Relaxed structures: I-43m Li3NbO4(100) on Fm-3m BaO(100)

1 cell of Li3NbO4(100) on 5 of BaO(100), with [001] along [01-3]; the film is strained by +4.3% and +4.3% in the plane and −3.5% along its normal. The learned potential PET-MAD placed the film on the substrate, for up to three pairs of terminations. DFT then relaxed up to 6 Å on each side of the interface, with the rest of the substrate held and the rest of the film rigid, and the same atoms of each slab alone.

The interface (35 Ba, 60 Li, 20 Nb and 115 O atoms), relaxed in r2SCAN+rVV10:
230
Lattice="3.9007 7.8013 0 -7.8013 3.9007 0 0 0 50.4" pbc="T T F"
Ba -3.901 3.9 6.529
Ba 0 3.9 6.529
Ba -3.901 7.8 6.529
Ba -0.001 7.8 6.529
Ba 3.9 7.8 6.529
O -1.955 1.942 6.668
O -5.856 5.843 6.668
O -1.955 5.843 6.668
O 1.946 5.843 6.668
O -1.955 9.743 6.668
O -0.007 0.004 9.201
O -3.908 3.905 9.201
O -0.007 3.905 9.201
O -3.908 7.806 9.201
O -0.007 7.806 9.201
Ba -1.947 1.954 9.259
Ba -5.848 5.855 9.259
Ba -1.947 5.855 9.259
Ba 1.953 5.855 9.259
Ba -1.947 9.755 9.259
Ba 0 0 12.039
O -1.95 1.95 12.039
Ba -3.901 3.901 12.039
Ba 0 3.901 12.039
O -5.851 5.851 12.039
O -1.95 5.851 12.039
O 1.95 5.851 12.039
Ba -3.901 7.801 12.039
Ba 0 7.801 12.039
O -1.95 9.752 12.039
O 0 0 14.798
Ba -1.95 1.95 14.798
O -3.901 3.901 14.798
O 0 3.901 14.798
Ba -5.851 5.851 14.798
Ba -1.95 5.851 14.798
Ba 1.95 5.851 14.798
O -3.901 7.801 14.798
O 0 7.801 14.798
Ba -1.95 9.752 14.798
Ba 0 0 17.556
O -1.95 1.95 17.556
Ba -3.901 3.901 17.556
Ba 0 3.901 17.556
O -5.851 5.851 17.556
O -1.95 5.851 17.556
O 1.95 5.851 17.556
Ba -3.901 7.801 17.556
Ba 0 7.801 17.556
O -1.95 9.752 17.556
Ba -1.959 5.829 20.316
Ba 1.974 5.833 20.295
Ba -5.9 5.868 20.266
O 0.006 7.887 20.263
Ba -1.953 9.747 20.336
Ba -1.942 1.961 20.351
O -3.899 3.826 20.358
O -0.044 3.901 20.38
O -3.85 7.834 20.363
O 3.895 7.8 20.352
O -5.966 5.851 22.76
O -1.881 5.786 22.923
O 2.115 5.954 22.867
Ba 0.069 7.634 22.958
Ba -3.969 4.044 23.077
Ba -4.031 7.775 23.091
Ba 0.02 0.038 23.189
Ba 0.047 3.918 23.249
O -2.171 2.002 23.392
O -1.839 9.492 23.415
Li -1.816 5.882 24.858
O -1.989 4.038 25.393
O -2.609 7.493 25.414
O 0.279 8.413 25.397
Nb -2.332 2.116 25.468
O -4.473 3.063 25.532
Nb -1.788 9.292 25.461
O -0.55 1.411 25.557
Li 2.46 6.447 25.57
O -3.417 10.275 25.576
O 1.469 4.746 25.724
Li 0.703 2.885 25.939
Li -6.624 4.276 25.944
O -5.362 5.92 25.909
Li -3.732 4.705 25.985
Li -4.511 7.698 25.989
O -2.482 2.113 27.42
O -1.609 9.083 27.421
O 2.201 6.779 27.55
Li -2.27 7.197 27.491
Li 0.322 8.143 27.487
Li -0.748 1.099 27.646
Li -1.788 4.132 27.588
Nb 1.155 5.216 27.555
O -0.55 5.929 27.611
Li -4.383 2.893 27.746
Li -3.416 10.176 27.664
O 0.543 3.139 27.779
O -6.477 4.261 27.827
O -3.64 4.995 27.834
Nb -5.342 5.759 27.813
O -4.661 7.82 27.806
Li -2.625 2.062 29.542
Li -1.482 8.999 29.514
O 1.381 4.909 29.585
Li -0.819 6.163 29.633
Li 2.321 7.113 29.613
O -0.572 1.317 29.696
Li -6.72 3.892 29.733
O -1.442 4.082 29.691
Li -3.208 4.988 29.728
O -5.56 6.244 29.743
O -2.69 7.113 29.687
O 0.346 8.014 29.736
O -3.68 9.862 29.673
O -4.486 3.033 29.768
Nb 0.126 3.063 29.805
Nb -4.294 8.091 29.797
O 0.382 3.132 31.647
Nb -4.588 3.319 31.61
Nb 0.415 7.81 31.61
O -4.554 7.999 31.649
Li -0.477 1.06 31.728
O -6.349 3.997 31.719
Li -1.562 4.283 31.728
O -3.592 4.923 31.716
O -0.58 6.207 31.717
Li -2.614 6.846 31.729
O 2.178 7.133 31.718
Li -3.702 10.069 31.728
O -2.759 2.099 31.764
Li 1.344 5.007 31.809
Li -5.519 6.118 31.809
O -1.415 9.031 31.766
Li 0.416 3.143 33.63
Li -4.595 7.984 33.632
O -0.779 1.222 33.72
O -4.47 2.944 33.673
O -1.702 3.977 33.719
Li -6.657 4.143 33.709
Li -3.433 5.225 33.711
Li -0.738 5.9 33.711
Li 2.482 6.986 33.71
O -2.469 7.152 33.719
O 0.299 8.187 33.672
O -3.395 9.911 33.721
Nb -2.384 2.217 33.83
O 1.33 5.048 33.79
O -5.506 6.082 33.791
Nb -1.792 8.914 33.828
Nb 1.263 5.269 35.644
Nb -5.435 5.86 35.644
O -2.603 2.148 35.683
O -1.569 8.983 35.681
Li -0.664 0.995 35.763
Li -4.507 3.057 35.844
O 0.535 3.18 35.801
Li -1.752 4.218 35.763
O -6.431 4.257 35.752
O -3.673 5.183 35.753
O -0.498 5.948 35.754
Li -2.427 6.911 35.762
O 2.259 6.873 35.751
O -4.71 7.95 35.798
Li 0.332 8.068 35.844
Li -3.512 10.134 35.763
Li -2.645 2.133 37.666
Li -6.589 3.95 37.745
O 1.381 4.894 37.708
Li -3.369 5.035 37.744
Li -0.806 6.093 37.744
O -5.552 6.236 37.707
Li 2.418 7.175 37.746
Li -1.535 8.994 37.664
O -0.519 1.301 37.754
O -4.521 3.098 37.825
O -1.445 4.059 37.756
O -2.729 7.073 37.755
O 0.346 8.032 37.825
O -3.653 9.828 37.754
Nb 0.158 3.063 37.862
Nb -4.335 8.068 37.864
O 0.382 3.132 39.716
Nb -4.588 3.319 39.679
Nb 0.415 7.81 39.679
O -4.554 7.999 39.718
Li -0.525 1.065 39.801
O -2.77 2.083 39.839
O -6.349 3.994 39.774
Li -1.578 4.282 39.803
O -3.58 4.916 39.772
Li 1.343 5.01 39.839
Li -5.523 6.101 39.815
O -0.59 6.213 39.791
Li -2.593 6.866 39.795
O 2.179 7.14 39.794
O -1.401 9.039 39.834
Li -3.693 10.088 39.8
Li 0.358 3.115 41.645
Li -4.541 7.99 41.638
O -0.771 1.253 41.805
O -4.466 2.944 41.754
O -1.718 3.996 41.797
Li -6.677 4.132 41.755
O 1.341 5.019 41.781
Li -3.402 5.233 41.758
Li -0.759 5.931 41.819
O -5.482 6.004 41.759
Li 2.498 7.027 41.824
O -2.508 7.17 41.797
O 0.286 8.174 41.765
O -3.396 9.938 41.782
Nb -2.396 2.229 41.938
Nb -1.797 8.924 41.924
Nb 1.33 5.087 43.612
Nb -5.455 5.924 43.588
O -2.615 2.155 43.767
Li -4.531 3.085 43.809
Li -1.823 4.438 43.813
Li 0.376 7.89 43.788
O -1.608 9.003 43.761
Li -3.541 10.324 43.807
Li -0.462 1.418 43.851
O 0.636 3.115 43.885
O -6.441 4.315 43.856
O -3.694 5.252 43.86
O -0.393 5.802 43.869
O 2.283 6.69 43.861
Li -2.857 7.148 43.856
O -4.743 7.832 43.887

The strained slab of I-43m Li3NbO4(100) alone (60 Li, 20 Nb and 80 O atoms), relaxed in r2SCAN+rVV10:
160
Lattice="3.9007 7.8013 0 -7.8013 3.9007 0 0 0 32" pbc="T T F"
O -4.501 2.849 6.817
O 0.326 8.277 6.822
O -3.212 9.79 6.847
O -0.967 1.331 6.859
Li 0.319 3.044 6.923
Li -6.26 3.791 6.872
O -1.845 4.038 6.881
Li -3.369 5.371 6.905
Li -0.795 5.762 6.906
O -2.315 7.082 6.873
Li 2.078 7.329 6.873
Li -4.536 8.1 6.908
O 1.243 5.019 6.966
O -5.412 6.128 6.961
Nb -2.565 2.307 7.132
Nb -1.614 8.817 7.125
Nb 1.257 5.266 8.798
Nb -5.433 5.871 8.788
Li -0.588 1.016 8.858
O -6.391 4.236 8.886
O 2.221 6.899 8.895
Li -3.585 10.061 8.86
O -2.637 2.25 8.961
O 0.547 3.145 8.969
Li -1.807 4.264 8.997
O -3.664 5.218 8.966
O -0.51 5.92 8.972
Li -2.373 6.869 8.995
O -4.715 7.997 8.968
O -1.553 8.881 8.956
Li -4.563 3.094 9.103
Li 0.377 8.037 9.105
O -0.494 1.293 10.928
Li -2.626 2.164 10.919
Li -6.608 3.924 10.914
O 1.369 4.879 10.892
O -5.541 6.253 10.888
Li 2.437 7.203 10.919
Li -1.555 8.967 10.92
O -3.677 9.835 10.931
O -4.542 3.09 11.028
O -1.427 4.053 10.963
Li -3.43 5.103 10.957
Li -0.763 6.032 10.96
O -2.748 7.076 10.965
O 0.361 8.045 11.029
Nb 0.176 3.057 11.055
Nb -4.352 8.071 11.057
O 0.38 3.133 12.913
Nb -4.59 3.32 12.876
Nb 0.414 7.811 12.876
O -4.556 8.001 12.915
Li -0.479 1.061 12.994
O -2.761 2.1 13.03
O -6.351 3.998 12.985
Li -1.564 4.284 12.994
O -3.594 4.924 12.982
O -0.582 6.208 12.983
Li -2.616 6.847 12.995
O 2.176 7.134 12.984
O -1.417 9.032 13.032
Li -3.704 10.07 12.994
Li 1.342 5.008 13.075
Li -5.521 6.119 13.075
O -4.471 2.945 14.939
Li 0.414 3.144 14.896
Li -4.597 7.985 14.898
O 0.298 8.188 14.938
O -0.781 1.223 14.986
O -1.704 3.978 14.985
Li -6.659 4.144 14.976
Li -3.435 5.226 14.977
Li -0.74 5.901 14.977
Li 2.48 6.987 14.976
O -2.471 7.153 14.985
O -3.397 9.912 14.987
Nb -2.386 2.218 15.096
O 1.328 5.05 15.056
O -5.507 6.083 15.056
Nb -1.794 8.915 15.094
O -2.605 2.15 16.949
Nb 1.261 5.27 16.91
Nb -5.437 5.861 16.91
O -1.57 8.984 16.948
Li -0.666 0.996 17.029
Li -1.753 4.22 17.029
O -6.433 4.258 17.018
O -3.675 5.184 17.019
O -0.5 5.949 17.02
Li -2.429 6.912 17.029
O 2.257 6.874 17.017
Li -3.514 10.135 17.029
Li -4.509 3.058 17.11
O 0.533 3.181 17.067
O -4.712 7.951 17.064
Li 0.33 8.069 17.11
Li -2.647 2.134 18.932
Li -1.536 8.995 18.93
O -0.521 1.302 19.02
Li -6.591 3.951 19.011
O -1.446 4.061 19.022
O 1.38 4.895 18.974
Li -3.371 5.036 19.011
Li -0.808 6.094 19.01
O -5.553 6.237 18.973
O -2.731 7.074 19.021
Li 2.416 7.176 19.012
O -3.655 9.829 19.02
O -4.523 3.099 19.091
Nb 0.156 3.064 19.128
O 0.344 8.033 19.091
Nb -4.336 8.069 19.13
Nb -4.59 3.32 20.945
Nb 0.414 7.811 20.945
O 0.38 3.133 20.982
O -6.351 3.995 21.04
O -3.582 4.917 21.038
O -4.556 8.001 20.984
Li -0.527 1.066 21.067
O -2.772 2.084 21.105
Li -1.58 4.284 21.069
Li 1.341 5.011 21.105
Li -5.525 6.103 21.081
O -0.591 6.214 21.057
Li -2.595 6.867 21.061
O 2.177 7.141 21.06
O -1.402 9.04 21.1
Li -3.695 10.089 21.066
Li 0.356 3.116 22.911
Li -4.543 7.991 22.904
O -4.468 2.946 23.02
Li -6.679 4.133 23.021
O 1.339 5.02 23.047
Li -3.404 5.234 23.024
O -5.484 6.005 23.025
O 0.285 8.175 23.031
O -3.398 9.939 23.048
O -0.773 1.254 23.071
O -1.72 3.997 23.063
Li -0.761 5.932 23.085
Li 2.496 7.028 23.09
O -2.51 7.172 23.063
Nb -2.398 2.23 23.204
Nb -1.799 8.925 23.19
Nb 1.329 5.088 24.878
Nb -5.457 5.925 24.854
O -2.617 2.156 25.032
O -1.61 9.004 25.027
Li -0.464 1.419 25.117
Li -4.533 3.086 25.075
O -6.443 4.316 25.122
Li -1.825 4.439 25.079
O -3.696 5.253 25.126
O -0.395 5.803 25.136
O 2.281 6.691 25.127
Li -2.859 7.149 25.122
Li 0.374 7.891 25.054
Li -3.543 10.325 25.073
O 0.634 3.116 25.151
O -4.745 7.833 25.153
